Relaxed structures: amorphous Sn71W16Mg13 oxide

A learned potential made each cell by melting and quenching, and DFT then relaxed it at 0 K.

A cell of the glass, with its volume free (Mg4O65Sn23W5), relaxed in r2SCAN+rVV10:
97
Lattice="10.8175 0 0 0 10.8175 0 0 0 10.8175" pbc="T T T"
O 10.461 4.556 0.144
O 1.471 9.986 0.09
O 6.846 0.077 0.397
O 1.265 1.907 0.423
O 7.946 5.353 0.794
O 3.557 0.271 1.032
O 5.07 4.146 0.981
O 9.765 10.656 0.978
Sn 7.141 7.206 1.075
Sn 4.08 5.801 1.312
O 8.11 2.559 1.411
Sn 2.605 9.27 1.627
Mg 8.109 9.819 1.563
O 0.549 8.178 1.72
O 6.147 8.911 1.748
Sn 5.377 0.042 1.784
Sn 9.339 4.204 1.779
O 2.448 4.438 1.802
Sn 0.204 1.057 1.887
O 0.097 3.014 2.316
O 3.408 7.471 2.281
O 8.465 7.934 2.366
O 5.385 1.781 2.638
O 5.822 6.393 2.623
O 10.565 5.52 2.83
O 1.441 10.566 2.85
O 7.481 0.113 3.062
Sn 10.174 7.456 3.229
O 4.095 9.787 3.17
Sn 7.136 2.2 3.379
Sn 1.391 4.099 3.416
Sn 5.245 8.105 3.42
O 8.561 3.6 3.686
O 10.518 1.304 4.031
O 2.797 2.713 4.128
O 9.797 9.382 4.113
O 2.906 5.358 4.281
O 1.153 7.562 4.308
O 5.621 3.491 4.463
Sn 0.566 10.47 4.693
O 6.165 9.202 4.84
O 9.081 6.877 4.909
Sn 7.962 10.122 4.901
O 0.452 4.007 5.13
O 4.013 7.78 5.148
O 8.012 1.353 5.223
W 2.505 6.811 5.187
W 4.225 2.66 5.25
Sn 9.617 2.769 5.275
O 4.566 0.955 5.387
Mg 4.206 9.877 5.505
O 2.127 9.849 5.757
O 8.205 3.793 6.355
O 6.496 5.905 6.458
O 10.534 10.779 6.541
O 8.342 9.046 6.589
W 9.47 7.153 6.656
O 0.172 8.085 6.72
O 3.213 3.186 6.789
O 2.047 6.147 6.78
O 5.721 2.872 6.881
Mg 1.204 3.92 7.006
O 10.501 2.585 7.077
O 10.093 5.574 7.172
W 6.823 4.434 7.279
O 4.255 9.517 7.412
Sn 1.148 9.715 7.573
Sn 10.106 1.081 8.297
O 8.568 7.265 8.281
O 4.051 6.864 8.446
O 1.353 0.696 8.519
Sn 4.53 2.663 8.548
O 8.098 0.422 8.609
O 5.262 4.568 8.629
O 2.235 8.524 8.642
Sn 8.129 9.214 8.665
O 1.15 4.694 8.827
O 7.821 4.79 8.869
Sn 1.973 6.555 8.932
W 4.464 8.546 8.886
O 10.227 9.743 8.934
O 4.225 0.759 8.989
O 6.26 8.7 9.027
Mg 9.826 5.446 9.258
O 0.166 7.116 9.734
O 6.344 2.631 9.8
O 9.633 2.177 9.867
O 3.021 2.912 9.851
Sn 2.604 0.846 10.155
Sn 7.855 1.541 10.426
Sn 6.358 4.604 10.379
O 2.697 5.827 10.634
O 3.887 8.849 10.591
O 5.672 6.557 10.717
O 8.478 8.55 10.679
Sn 1.574 3.995 10.779
Sn 10.597 8.83 10.766

A cell of the glass, with its volume free (Mg4O65Sn23W5), relaxed in r2SCAN+rVV10:
97
Lattice="10.798 0 0 0 10.798 0 0 0 10.798" pbc="T T T"
O 10.648 3.602 0.103
W 9.152 10.32 0.082
O 1.961 5.31 0.278
O 5.745 8.394 0.317
Sn 7.283 6.976 0.367
O 10.105 1.057 0.487
O 3.134 7.517 0.743
O 1.835 1.918 0.837
O 8.066 5.135 0.805
O 5.149 5.441 0.99
O 2.845 9.902 0.968
Sn 3.621 1.068 1.358
Sn 6.372 3.713 1.409
O 0.365 8.333 1.456
W 4.403 8.753 1.492
O 8.717 9.792 1.671
Sn 0.426 2.804 1.939
O 7.637 2.211 2.042
O 4.65 2.779 2.085
O 4.88 10.387 2.172
O 7.882 7.264 2.314
Sn 8.801 5.503 2.788
O 4.779 7.665 2.838
O 9.772 3.726 2.986
O 1.895 3.786 2.98
O 10.45 1.329 3.113
O 6.955 4.591 3.135
O 10.727 6.127 3.099
Sn 0.806 8.049 3.313
Mg 8.229 8.93 3.346
W 8.659 1.68 3.431
O 3.041 1.312 3.542
O 2.213 9.384 3.661
O 8.008 0.103 3.758
Sn 3.749 3.176 3.97
O 4.451 5.071 4.062
O 2.182 6.716 4.122
O 9.994 8.591 4.28
Sn 1.145 4.996 4.357
Sn 4.094 7.006 4.681
O 8.463 5.503 4.89
Sn 3.229 10.539 4.878
O 8.274 2.519 4.972
Sn 6.396 4.772 5.076
O 4.508 8.932 5.066
O 5.487 2.987 5.203
O 7.602 8.746 5.206
O 5.026 0.494 5.371
O 2.429 3.804 5.567
O 5.876 6.617 5.596
O 0.152 5.783 5.844
O 10.143 0.254 5.978
Sn 9.391 9.117 6.114
Sn 6.098 9.638 6.113
O 7.317 0.514 6.415
W 9.302 5.329 6.581
O 9.817 3.56 6.659
O 3.531 7.102 6.664
O 2.526 10.618 6.73
Sn 5.739 1.746 6.848
Sn 8.955 1.65 6.856
O 7.394 4.971 7
O 9.231 7.038 7.218
O 0.446 8.712 7.151
O 4.839 4.673 7.272
Mg 0.65 10.728 7.494
O 3.895 2.102 7.621
Sn 3.008 3.917 7.61
Sn 5.402 6.54 7.676
O 6.087 8.354 7.719
Sn 1.958 7.579 7.77
O 7.341 2.561 7.858
O 8.691 9.548 7.892
O 1.813 5.578 7.986
O 5.418 10.731 7.971
O 10.063 1.291 8.462
Sn 3.537 0.227 8.624
O 1.377 3.335 8.732
O 9.42 4.99 8.745
Mg 9.741 8.136 8.805
Mg 6.992 9.597 8.935
Sn 7.509 4.222 9.025
O 1.662 0.494 9.124
O 2.698 8.954 9.05
O 4.038 6.701 9.272
O 6.67 6.052 9.365
O 0.588 7.143 9.525
Sn 0.544 5.054 9.58
O 3.856 4.102 9.692
Sn 0.541 1.9 9.861
O 10.635 9.597 9.941
O 7.688 0.158 10.148
O 8.33 8.342 10.2
O 4.341 0.882 10.339
O 6.551 3.166 10.348
W 3.719 5.579 10.641
Sn 1.527 8.69 10.732

A cell of the glass, with its volume free (Mg5O66Sn23W5), relaxed in r2SCAN+rVV10:
99
Lattice="10.8796 0 0 0 10.8796 0 0 0 10.8796" pbc="T T T"
O 9.45 5.225 0.022
O 6.659 9.724 0.163
O 2.997 0.249 0.286
Mg 0.185 9.245 0.282
O 4.291 3.706 0.359
O 5.406 1.186 0.907
O 9.744 2.56 1.006
Sn 3.234 2.019 1.141
O 6.421 5.403 1.139
O 0.569 7.464 1.133
Sn 4.801 10.122 1.176
O 8.512 0.351 1.28
O 0.654 4.696 1.54
W 10.48 1.05 1.674
Sn 7.931 9.312 1.724
Sn 10.059 6.139 1.8
O 8.302 7.321 1.928
O 1.243 1.723 2
Sn 4.686 4.787 2.041
O 3.788 8.74 2.12
O 0.095 9.989 2.101
O 2.9 5.813 2.16
Sn 2.247 7.667 2.239
O 8.841 4.853 2.725
O 6.244 9.836 2.709
O 3.713 0.771 2.785
O 3.343 3.358 2.809
Sn 7.213 5.942 3.068
Sn 1.658 4.477 3.327
O 5.256 6.225 3.368
O 9.91 1.042 3.45
O 6.261 3.901 3.497
O 0.237 6.089 3.648
O 8.777 9.31 3.676
O 1.564 8.305 3.991
O 0.112 3.513 4.14
Sn 10.803 9.562 4.064
O 7.178 1.486 4.402
W 3.567 1.228 4.544
Mg 6.912 10.421 4.492
Mg 9.639 4.95 4.57
O 8.16 6.411 4.777
O 2.51 5.413 4.911
O 2.097 2.113 5.035
Sn 0.068 1.775 5.055
W 6.766 3.048 5.078
Mg 4.415 5.944 5.15
O 4.829 2.311 5.198
O 3.619 10.511 5.227
O 3.871 7.846 5.344
O 6.403 8.462 5.258
O 8.39 3.693 5.383
O 0.62 10.81 5.356
Sn 1.073 6.801 5.483
O 10.413 8.177 5.527
Sn 8.401 8.274 5.526
O 8.384 10.323 6.035
O 5.907 4.895 6.077
O 10.654 5.34 6.263
O 5.76 10.599 6.308
W 4.845 8.888 6.384
O 10.349 2.184 6.905
O 6.806 2.305 6.979
O 1.974 7.18 7.172
O 8.374 7.33 7.295
Sn 7.278 0.237 7.524
Sn 6.874 5.977 7.475
O 5.499 7.573 7.602
Sn 10.18 4.109 7.697
O 3.735 9.524 7.679
O 3.862 3.076 8.343
O 8.345 4.7 8.264
O 1.595 0.569 8.418
O 10.008 9.643 8.355
Sn 5.806 2.893 8.62
O 7.383 9.336 8.554
Sn 10.557 0.813 8.769
O 5.919 0.884 9.029
O 8.527 0.852 9.033
O 0.928 4.835 9.024
O 5.879 4.925 8.968
Sn 1.415 6.947 9.004
O 10.287 7.052 9.014
W 8.957 8.333 9.006
O 10.238 2.802 9.252
Sn 2.836 10.198 9.352
Mg 5.932 8.404 9.537
Sn 3.054 4.279 9.641
O 7.409 6.974 9.631
O 1.512 8.77 9.82
O 3.039 6.208 9.922
O 4.323 9.179 10.248
O 7.104 2.989 10.26
Sn 7.514 5.025 10.332
Sn 7.161 0.955 10.724
O 1.927 2.94 10.651
O 10.851 0.327 10.779
Sn 0.067 3.779 10.792
O 9.156 8.797 10.786

A cell of the glass, with its volume free (Mg4O68Sn23W6), relaxed in r2SCAN+rVV10:
101
Lattice="10.9097 0 0 0 10.9097 0 0 0 10.9097" pbc="T T T"
O 0.839 1.394 0.346
Sn 9.139 5.027 0.538
O 7.059 7.673 0.517
Sn 0.759 7.86 0.547
O 4.993 2.875 0.589
Sn 5.06 0.811 0.677
Sn 3.192 3.845 0.685
O 6.969 1.402 0.789
O 3.301 10.884 0.879
O 10.483 3.582 1.11
O 5.795 9.826 1.132
O 10.035 6.768 1.151
O 9.325 0.935 1.335
O 1.826 5.2 1.534
O 2.432 7.668 1.583
Sn 3.907 9.041 1.671
O 7.914 5.211 2.105
Mg 6.616 6.74 2.234
O 2.349 2.685 2.266
O 0.177 8.71 2.393
O 4.769 7.338 2.472
W 7.895 1.118 2.629
O 4.135 4.48 2.571
Sn 0.702 3.977 2.728
O 4.772 1.767 2.856
Sn 3.158 6.22 2.885
O 7.631 2.798 3.142
O 6.588 0.091 3.215
Sn 9.806 7.308 3.195
O 7.948 8.062 3.155
O 3.206 9.618 3.447
O 10.198 5.229 3.511
O 0.154 2.313 3.629
W 3.585 2.72 3.75
O 9.031 0.607 3.916
Sn 8.272 4.583 4.138
O 6.457 5.969 4.117
O 1.675 6.863 4.115
Sn 1.394 8.987 4.065
O 2.007 4.236 4.356
O 0.512 10.755 4.522
Mg 5.211 0.051 4.681
O 3.148 1.266 4.8
O 10.508 8.277 4.841
O 5.509 8.952 4.9
Sn 7.169 7.855 5.015
W 10.584 1.33 5.051
O 4.468 3.605 5.06
O 8.763 6.451 5.146
O 9.283 2.919 5.244
O 3.764 6.438 5.427
O 7.102 4.056 5.715
Sn 5.421 5.218 5.7
Sn 1.821 5.583 5.939
O 2.278 9.341 5.897
O 6.151 1.303 5.965
O 0.945 1.713 6.311
Sn 4.128 8.381 6.259
O 9.369 0.736 6.497
Sn 7.821 2.24 6.481
O 8.233 8.869 6.489
Sn 2.532 0.457 6.612
O 6.17 6.983 6.594
Sn 9.823 7.512 6.612
O 4.444 10.394 6.731
O 0.001 4.636 6.8
O 0.864 7.074 6.971
O 3.714 1.842 7.535
O 2.619 4.687 7.465
O 5.352 4.858 7.711
O 8.804 6.176 7.845
Sn 5.459 0.812 7.913
O 8.404 3.561 7.966
O 3.306 7.925 7.977
O 10.356 8.983 7.968
Sn 8.822 10.314 7.996
O 7.474 0.907 8.126
W 10.027 4.305 8.309
O 1.952 10.603 8.34
Sn 6.883 6.014 8.363
Sn 1.423 8.623 8.487
Sn 3.797 3.612 8.581
O 5.679 2.636 8.904
O 10.778 2.881 9.115
O 5.76 7.455 9.113
O 7.63 9.38 9.384
O 9.719 0.502 9.567
Mg 3.637 6.876 9.606
O 5.289 10.788 9.705
O 10.195 5.392 9.76
O 1.58 7.047 9.797
O 2.789 2.581 10.05
O 3.946 5.022 10.134
Mg 2.093 0.329 10.24
O 7.2 5.133 10.219
W 6.201 8.796 10.384
O 0.982 9.501 10.389
Sn 6.694 3.163 10.495
O 8.652 3.114 10.62
O 4.305 8.385 10.69
W 10.119 1.746 10.785

A cell of the glass, with its volume free (Mg4O67Sn24W5), relaxed in r2SCAN+rVV10:
100
Lattice="10.9253 0 0 0 10.9253 0 0 0 10.9253" pbc="T T T"
Sn 1.617 1.737 0.029
O 1.917 10.529 0.084
W 7.905 0.825 0.218
O 0.237 8.652 0.364
O 3.178 8.07 0.624
O 9.299 2.104 0.758
Sn 9.823 4.235 0.793
O 3.448 2.443 0.927
O 5.999 8.152 0.87
Sn 6.61 6.179 1.069
Sn 1.59 6.67 1.202
O 10.699 5.951 1.263
Mg 4.043 4.395 1.423
O 8.023 4.719 1.535
Sn 4.608 9.286 1.71
O 10.106 10.61 1.857
O 7.668 0.416 1.98
O 1.275 1.245 2.017
Sn 1.034 9.937 1.997
O 5.23 0.215 2.44
O 2.354 5.154 2.403
O 5.519 5.216 2.421
Sn 3.472 1.226 2.512
Sn 10.092 1.514 2.609
O 10.744 3.483 2.579
O 1.422 8.029 2.643
O 2.968 10.191 2.59
O 7.577 7.168 2.844
Mg 7.004 4.087 3.115
O 8.331 2.343 3.366
O 5.171 8.38 3.449
O 5.669 2.635 3.537
Sn 6.716 0.844 3.724
O 2.891 2.502 3.885
Sn 1.082 4.405 3.857
W 6.815 8.11 4.138
O 0.648 9.92 4.083
O 7.265 9.868 4.328
O 0.237 6.327 4.375
O 10.4 1.408 4.644
Sn 1.232 8.067 4.68
O 7.892 4.606 4.848
O 4.932 0.617 5.057
Sn 4.452 2.808 5.119
O 2.915 7.194 5.124
O 8.801 7.854 5.061
O 10.438 4.15 5.242
Sn 9.342 5.897 5.215
Sn 8.93 2.827 5.265
O 6.361 7.047 5.545
O 7.291 1.564 5.572
O 2.09 4.093 5.614
Sn 0.222 10.861 5.819
O 4.778 4.543 5.935
O 2.511 10.312 5.88
Sn 3.128 5.663 6.327
O 0.237 8.814 6.341
O 4.941 9.094 6.401
W 4.125 10.672 6.507
O 3.677 1.817 6.712
O 9.18 10.574 6.653
Sn 9.223 8.545 6.959
O 0.735 1.194 7.22
O 8.951 2.616 7.233
O 9.307 6.415 7.197
Sn 5.851 7.538 7.438
Sn 7.785 0.967 7.46
Sn 2.056 2.613 7.524
O 1.475 6.353 7.509
O 4.222 6.441 7.795
O 5.941 0.355 7.882
O 7.529 8.452 8.002
O 0.476 3.772 8.126
O 6.658 5.676 8.133
O 2.956 4.341 8.206
O 3.641 10.659 8.337
O 5.497 2.898 8.669
Sn 4.95 4.755 8.845
O 9.978 9.042 8.809
W 1.119 5.344 8.934
O 1.703 8.933 8.91
Mg 9.962 2.553 8.988
Sn 8.493 5.769 8.959
O 5.2 8.36 9.162
O 8.442 1.293 9.321
O 2.794 1.921 9.342
Sn 4.803 1.204 9.451
O 10.553 6.131 9.457
O 0.061 0.634 9.826
O 8.949 4.085 9.826
Sn 3.498 9.12 9.796
W 0.335 9.716 9.838
Mg 6.945 8.587 10.081
O 2.198 5.812 10.351
O 7.794 6.839 10.456
O 0.538 3.408 10.634
O 8.005 10.071 10.621
O 5.094 5.192 10.763
O 4.561 10.486 10.812
O 6.275 1.521 10.883

A cell of the glass, with its volume free (Mg5O66Sn23W5), relaxed in r2SCAN+rVV10:
99
Lattice="10.9401 0 0 0 10.9401 0 0 0 10.9401" pbc="T T T"
Sn 8.419 5.372 0.009
O 4.099 2.432 0.095
Mg 10.644 9.036 0.409
Sn 10.336 1.225 0.569
O 10.003 6.601 0.627
O 7.588 9.349 0.553
O 1.09 2.367 0.659
O 4.104 7.107 0.862
O 2.558 0.314 0.969
O 8.931 3.786 1.031
O 2.013 5.874 1.046
Sn 6.88 0.202 1.053
Mg 5.882 8.11 1.125
O 5.203 9.958 1.358
O 10.415 10.552 1.722
O 0.893 8.224 1.99
O 5.694 1.524 2.109
Sn 0.318 6.33 2.121
W 3.688 5.854 2.289
Sn 3.994 0.177 2.398
O 0.185 4.402 2.549
O 10.284 2.027 2.629
O 5.438 5.485 2.555
Sn 1.453 2.806 2.651
O 2.977 4.22 2.712
O 8.11 5.55 2.923
O 7.853 0.271 2.959
Sn 9.201 3.804 3.001
O 6.274 7.846 3.143
O 3.023 1.73 3.237
Sn 9.743 0.24 3.607
O 3.141 6.822 3.609
Sn 1.168 9.339 3.575
O 9.953 9.168 3.845
O 3.086 9.764 3.783
W 6.811 6.357 3.919
Sn 6.437 1.458 3.998
O 7.84 2.819 4.064
O 10.696 6.34 4.13
O 0.795 0.274 4.191
O 5.153 10.918 4.169
O 1.375 3.221 4.677
Mg 3.4 2.93 4.874
O 9.663 3.981 5.024
O 5.309 2.749 5.051
O 5.794 5.505 5.132
O 7.978 7.041 5.206
O 1.027 8.227 5.217
Sn 9.882 7.897 5.389
O 9.933 1.29 5.456
Sn 0.342 4.904 5.565
Sn 3.869 10.602 5.634
O 7.34 0.822 5.807
O 2.924 1.36 6.019
Sn 0.939 1.545 6.045
Sn 8.543 2.522 6.094
O 1.836 5.84 6.549
O 9.104 9.395 6.512
Sn 5.61 3.971 6.622
O 4.34 7.31 6.574
O 3.642 3.94 6.735
O 7.612 4.111 6.712
Sn 2.304 7.775 6.692
O 10.03 6.374 6.785
O 2.58 9.735 6.839
O 5.289 9.851 6.78
Sn 7.208 9.898 6.782
O 0.68 3.49 7.078
Mg 7.95 5.985 7.269
O 0.47 0.332 7.545
O 7.015 7.811 7.767
O 0.646 8.354 7.804
O 5.974 5.552 7.925
O 5.961 2.389 7.976
O 8.71 1.842 8.137
Sn 2.284 4.453 8.108
W 4.991 7.09 8.263
Mg 9.642 10.924 8.381
O 3.179 7.958 8.627
Sn 1.549 9.996 8.75
O 7.707 10.366 8.666
Sn 10.526 6.931 8.772
O 8.983 5.689 9.046
O 3.829 5.71 9.168
O 3.025 0.316 9.265
W 7.171 2.088 9.273
O 2.103 2.912 9.316
O 1.188 5.827 9.279
O 5.428 8.25 9.621
O 9.57 8.485 9.605
Sn 7.551 8.53 9.679
O 7.28 3.696 9.979
O 10.924 10.914 10.014
O 6.125 1.004 10.262
Sn 2.595 7.017 10.371
O 1.395 8.638 10.352
W 2.694 1.62 10.529
O 8.453 1.249 10.923
O 7.114 6.828 10.911
